Relaxed point defects in HfAgGa2 (P4/mmm)

Each is one defect in a periodic cell, named by the atoms that it adds and removes. Nearby atoms may have rearranged, and its site needn't be the most stable one. Unless it was free, the lattice is the bulk crystal's, which may come from another functional.

One Hf vacancy (Ag12Ga24Hf11), relaxed in r2SCAN:
47
Lattice="4.176 -4.176 -7.8696 -8.3521 4.176 -3.9348 4.176 8.3521 3.9348" pbc="T T T"
Ga -2.128 -0.007 -9.868
Ga -4.17 2.032 -9.871
Ag 2.215 -2.216 -7.862
Ag -2.075 2.066 -7.869
Hf -4.118 4.225 -7.872
Hf -0.007 4.16 -7.867
Hf 0.06 -0.046 -7.846
Ga -2.088 0 -5.902
Ga 2.133 -0.026 -5.884
Ga -4.194 2.125 -5.922
Ga 0.01 2.08 -5.892
Ga 4.194 2.124 -5.91
Ga -2.069 4.201 -5.905
Ga 2.071 4.217 -5.906
Ga -0.002 6.34 -5.949
Ga -2.041 8.346 -5.939
Ag 2.088 -2.088 -3.935
Hf 0.007 -0.006 -3.927
Ag -2.086 2.069 -3.934
Ag 2.089 2.08 -3.938
Ag 6.398 2.226 -3.943
Hf -4.152 4.172 -3.935
Hf 0 4.176 -3.935
Hf 4.152 4.18 -3.935
Ag -6.398 6.126 -3.926
Ag -2.089 6.272 -3.932
Ag 2.086 6.283 -3.936
Hf -0.007 8.358 -3.943
Ga -4.176 2.088 -1.967
Ga 4.176 2.088 -1.967
Ga -2.071 4.135 -1.963
Ga 2.069 4.151 -1.965
Ga -4.194 6.228 -1.96
Ga -0.01 6.272 -1.977
Ga -2.133 8.378 -1.986
Ga 2.041 0.006 -1.931
Ga 0.002 2.012 -1.92
Ga 4.194 6.227 -1.947
Hf 4.118 4.127 0.002
Hf 0.007 4.192 -0.002
Ag -2.088 6.264 0
Ag 2.075 6.286 -0.001
Hf -0.06 8.398 -0.024
Ag -2.215 10.568 -0.007
Ga 2.088 4.176 1.967
Ga 4.17 6.32 2.002
Ga 2.128 8.36 1.998

One Ag vacancy (Ag11Ga24Hf12), relaxed in r2SCAN:
47
Lattice="4.176 -4.176 -7.8696 -8.3521 4.176 -3.9348 4.176 8.3521 3.9348" pbc="T T T"
Ga -0.014 -2.075 -9.841
Ga -2.094 0.046 -9.848
Ga -4.134 2.085 -9.85
Ag 2.081 -2.087 -7.866
Hf -0.004 0.001 -7.869
Hf -0.004 4.177 -7.866
Ag -2.092 2.092 -7.848
Ga -2.089 0.007 -5.893
Ga 2.102 -0.008 -5.912
Ga -4.185 2.103 -5.89
Ga 0 2.088 -5.902
Ga 4.185 2.073 -5.915
Ga -2.102 4.184 -5.892
Ga 2.089 4.169 -5.911
Ga 0.007 6.279 -5.906
Ag 2.092 2.084 -3.956
Hf 0.004 -0.001 -3.938
Hf 4.176 0 -3.935
Ag -2.091 2.105 -3.913
Ag 6.265 2.09 -3.934
Hf -4.225 4.227 -3.929
Hf 0.004 4.175 -3.935
Hf 4.177 4.175 -3.943
Ag -2.081 6.263 -3.939
Ag 2.088 6.264 -3.935
Hf -4.219 8.306 -3.935
Hf -0.001 8.353 -3.926
Ga 2.087 0.047 -1.953
Ga 0.047 2.085 -1.953
Ga 4.134 2.091 -1.955
Ga 2.094 4.13 -1.956
Ga -2.088 4.176 -1.967
Ga 6.264 4.176 -1.967
Ga 4.169 6.249 -1.964
Ga -4.223 6.267 -1.982
Ga 0.014 6.251 -1.964
Ga -6.263 8.305 -1.982
Ga -2.103 8.341 -1.972
Hf 0.043 0.046 0
Hf 0.049 4.125 -0.006
Ag -2.085 6.247 -0.022
Ag 2.092 6.266 0.009
Ag 6.263 6.262 -0.001
Hf 0 8.352 0
Ag -2.092 10.438 -0.009
Ga 4.176 6.264 1.967
Ga 2.103 8.363 1.972

One Ga vacancy (Ag12Ga23Hf12), relaxed in r2SCAN:
47
Lattice="4.176 -4.176 -7.8696 -8.3521 4.176 -3.9348 4.176 8.3521 3.9348" pbc="T T T"
Ga -0.028 -2.065 -9.845
Ga -2.121 0.078 -9.841
Ga -2.128 4.089 -9.838
Hf 0 0 -7.87
Ag -2.141 2.085 -7.909
Ag 2.087 2.093 -7.864
Hf -0.005 4.161 -7.874
Ag 2.141 -2.085 -7.831
Hf 0 8.312 -7.844
Ga -4.173 2.088 -5.986
Ga 2.121 -0.078 -5.898
Ga -2.078 0.001 -5.911
Ga 0.028 2.065 -5.894
Ga 4.175 2.128 -5.901
Ga -2.081 4.163 -5.911
Ga 2.088 4.176 -5.902
Ga 0.001 6.224 -5.903
Ag 2.142 -2.084 -3.981
Hf 4.176 0.04 -3.961
Hf -4.182 4.172 -3.962
Hf 0.003 8.315 -3.967
Hf 0.006 0.004 -3.907
Ag -2.088 2.088 -3.935
Ag 2.083 2.093 -3.919
Ag 6.264 2.088 -3.935
Hf -0.001 4.163 -3.909
Hf 4.181 4.191 -3.93
Ag -2.092 6.252 -3.94
Ag 2.089 6.259 -3.94
Ga 2.088 0 -1.967
Ga 4.202 2.117 -1.966
Ga -2.098 4.175 -1.959
Ga 6.304 4.263 -1.967
Ga -4.181 6.254 -1.975
Ga 0 6.264 -1.967
Ga 4.181 6.274 -1.96
Ga -2.091 8.348 -1.987
Ga -0.003 2.088 -1.884
Ga 2.091 4.18 -1.947
Ag 2.034 2.084 0.047
Hf -0.003 4.214 0.032
Hf 4.176 4.176 0
Ag 2.092 6.276 0.005
Hf 0.001 8.365 -0.025
Ag -2.083 10.435 -0.016
Ga 4.15 6.235 1.966
Ga 2.081 8.365 1.976
